Relaxed structures from a DFT study of these cases:
- a Si dangling bond (backed by three Si) with N in place of the Si near the interface of Al2O3 on Si(001)
- a Si dangling bond (backed by three Si) near the interface of Al2O3 on Si(001)

They can include metastable forms and reference structures, such as a clean host or a free molecule. Learned potentials proposed many of the starting structures, and made any amorphous part.

A periodic cell (Al54H3NO93Si103, charge +1, net moment 1 μB), relaxed in HSE06:
254
Lattice="10.8885 0 0 0 10.8885 0 0.0498 0.3116 31.9149" pbc="T T T"
O 1.445 4.253 0.093
O 4.029 7.112 0.141
Si 0.229 5.303 0.543
Si 5.103 5.939 0.534
Si 6.009 10.44 0.51
Si 8.377 2.593 0.557
Si 10.703 0.469 0.686
Si 2.561 3.204 0.724
Si 3.03 8.267 0.736
Si 7.745 8.787 0.674
Si 1.38 6.973 1.831
Si 6.876 1.354 1.855
Si 9.56 4.182 1.894
Si 6.803 6.994 1.852
Si 9.505 9.728 1.906
Si 1.433 1.57 1.983
Si 4.116 4.36 1.996
Si 4.31 9.696 2.01
Si 2.854 0.183 3.25
Si 5.533 2.865 3.167
Si 8.21 5.619 3.177
Si 0.047 8.346 3.195
Si 0.016 2.884 3.34
Si 2.722 5.684 3.329
Si 8.223 0.168 3.368
Si 5.551 8.294 3.384
Si 4.171 1.567 4.61
Si 6.872 4.246 4.561
Si 9.569 6.988 4.573
Si 1.436 9.707 4.571
Si 9.585 1.531 4.705
Si 1.397 4.273 4.657
Si 4.121 6.988 4.69
Si 6.896 9.668 4.715
Si 0.101 0.166 5.994
Si 5.512 0.191 5.999
Si 2.791 2.906 5.983
Si 8.219 2.928 5.997
Si 0.04 5.649 5.984
Si 5.515 5.595 5.971
Si 8.265 8.316 6.031
Si 2.772 8.377 6
Si 4.154 4.258 7.336
Si 1.42 7.003 7.344
Si 1.447 1.542 7.367
Si 6.877 1.552 7.356
Si 9.587 4.284 7.355
Si 6.873 6.958 7.357
Si 4.142 9.723 7.359
Si 9.633 9.7 7.354
Si 2.804 0.184 8.748
Si 8.265 0.186 8.702
Si 0.068 2.922 8.721
Si 5.512 2.916 8.706
Si 2.804 5.636 8.686
Si 8.242 5.626 8.741
Si 0.087 8.36 8.727
Si 5.513 8.35 8.711
Si 9.599 1.55 10.091
Si 4.191 1.551 10.072
Si 1.442 4.305 10.062
Si 6.872 4.259 10.075
Si 4.161 6.974 10.072
Si 9.607 7.017 10.072
Si 1.434 9.708 10.101
Si 6.906 9.711 10.055
Si 5.604 0.225 11.432
Si 2.804 2.914 11.396
Si 0.097 5.696 11.44
Si 2.799 8.326 11.443
Si 0.068 0.184 11.468
Si 8.203 2.896 11.458
Si 5.559 5.646 11.452
Si 8.246 8.355 11.454
Si 4.206 4.228 12.734
Si 9.559 4.338 12.701
Si 4.242 9.698 12.672
Si 1.461 1.569 12.766
Si 6.929 6.991 12.849
Si 9.56 9.73 12.836
Si 6.926 1.531 12.93
Si 1.425 7.039 12.882
Si 2.903 0.141 14.018
Si 10.873 2.964 14.015
Si 2.862 5.568 14.079
Si 5.57 8.444 14.121
Si 5.486 2.91 14.229
Si 8.305 5.608 14.224
Si 0.034 8.465 14.269
Si 8.318 0.178 14.366
Si 1.433 4.178 15.345
Si 4.151 7.066 15.324
Si 4.082 1.484 15.55
Si 1.364 10.08 15.482
Si 9.935 1.513 15.625
Si 6.955 4.182 15.568
Si 9.615 7.011 15.643
Si 6.825 9.722 15.699
N 0.685 0.8 16.044
Si 1.932 2.072 16.417
Si 2.599 8.328 16.637
Si 0.529 5.861 16.726
Si 5.734 5.907 16.653
O 1.536 7.12 17.05
Si 7.991 8.115 17.035
Si 5.632 0.469 17.088
Si 8.155 2.635 17.085
O 6.876 6.931 17.278
O 7.033 1.373 17.494
H 4.971 5.324 17.772
O 3.556 8.786 17.838
O 1.974 2.186 18.05
O 0.447 5.098 18.167
O 8.545 8.76 18.387
O 8.405 3.296 18.509
O 5.216 0.405 18.711
Al 1.535 0.818 19.245
Al 0.94 3.615 19.217
O 1.283 10.027 19.153
Al 7.014 0.866 19.425
Al 3.731 8.212 19.453
O 8.764 0.579 19.619
O 2.411 4.565 19.608
O 5.418 7.569 19.604
O 0.294 2.028 19.676
O 5.306 4.699 19.81
Al 1.111 6.026 19.759
O 7.883 5.562 19.861
O 2.211 7.452 19.948
Al 8.624 9.605 19.942
Al 6.216 6.095 20.067
O 10.655 7.193 20.089
Al 7.69 3.734 20.164
O 6.586 2.303 20.29
Al 0.793 8.774 20.315
O 6.888 10.124 20.286
O 2.843 1.006 20.447
Al 4.416 11.079 20.386
O 0.153 4.673 20.518
Al 3.832 4.379 20.582
Al 9.811 1.553 20.652
Al 9.099 6.578 20.71
O 4.264 9.382 20.662
O 10.127 9.6 20.831
Al 6.01 8.682 20.96
O 8.055 8.065 21.077
O 9.074 3.087 21.199
O 4.088 2.977 21.614
O 6.089 6.583 21.795
O 5.236 0.706 21.869
O 10.613 0.892 22.046
Al 2.727 1.886 22.006
Al 5.831 2.478 22.048
O 6.917 4.03 22.048
O 3.377 5.464 22.001
Al 10.433 4.375 22.144
O 1.364 9.187 22.075
O 9.065 5.644 22.237
O 1.47 3.128 22.325
Al 10.626 9.998 22.524
O 6.194 9.114 22.718
Al 4.632 6.43 22.75
O 7.347 1.642 22.893
Al 8.193 8.412 22.881
Al 6.649 10.905 22.893
Al 8.304 3.093 22.992
Al 2.152 4.617 22.983
O 0.701 5.58 23.026
Al 7.207 5.547 23.102
O 3.965 7.933 23.241
O 9.983 8.275 23.18
O 8.329 10.185 23.242
O 2.134 0.895 23.312
Al 2.411 8.741 23.381
Al 0.384 1.749 23.543
O 10.05 3.125 23.47
Al 10.892 6.96 23.937
O 5.283 2.709 23.952
O 5.465 5.537 23.982
O 7.635 7.125 23.954
O 10.717 10.801 24.244
O 7.936 4.325 24.315
Al 4.964 9.154 24.258
O 2.968 4.102 24.432
O 5.715 10.806 24.473
O 1.455 7.818 24.555
Al 4.736 4.172 24.702
O 3.19 9.749 24.667
Al 9.102 10.456 24.832
Al 2.157 0.418 25.07
Al 5.081 1.404 25.079
O 1.04 2.016 25.306
O 10.262 6.116 25.346
Al 8.866 5.043 25.59
Al 7.382 7.663 25.644
O 5.693 8.278 25.637
O 3.45 1.547 25.67
O 8.542 9.02 25.691
Al 2.325 3.113 25.853
O 8.524 0.574 26.182
Al 1.983 8.408 26.188
O 7.727 6.087 26.44
O 1.45 10.196 26.427
O 4.496 4.322 26.476
O 5.871 1.992 26.562
O 1.852 4.865 26.599
O 3.458 7.42 26.748
O 9.863 4.206 26.811
Al 0.273 5.72 26.914
Al 3.409 5.687 27.06
Al 7.347 1.349 27.191
O 0.784 7.496 27.17
Al 5.186 8.103 27.417
Al 8.223 9.74 27.351
O 2.763 2.855 27.715
Al 4.74 2.851 27.686
O 7.24 8.274 27.661
Al 0.419 10.849 27.734
O 9.939 9.716 27.93
Al 9.667 2.967 27.999
O 7.959 2.629 28.182
Al 7.616 6.578 28.164
O 7.055 10.867 28.229
O 10.622 1.512 28.327
O 5.652 6.528 28.251
O 4.694 9.408 28.396
O 9.427 6.89 28.546
Al 10.637 8.128 28.471
O 0.503 5.22 28.679
O 4.444 1.342 28.793
Al 1.907 4.189 28.792
O 3.327 5.259 28.832
O 1.8 10.944 28.934
Al 2.715 1.537 28.951
O 5.611 3.768 28.963
Al 5.461 10.735 29.136
O 7.964 5.215 29.288
Al 5.006 5.391 29.415
Al 7.296 3.628 29.537
Al 9.814 5.407 29.622
O 9.9 3.503 29.683
O 1.657 2.711 29.864
O 0.561 8.604 29.861
Al 10.873 2.08 30.162
Al 1.399 9.95 30.377
O 5.717 10.908 30.857
O 0.406 0.453 31.043
O 5.509 5.58 31.035
O 7.543 3.178 31.17
O 10.297 6.003 31.177
H 8.227 8.721 31.212
O 2.592 9.619 31.528
H 3.405 2.884 31.553
O 9.796 2.008 31.903
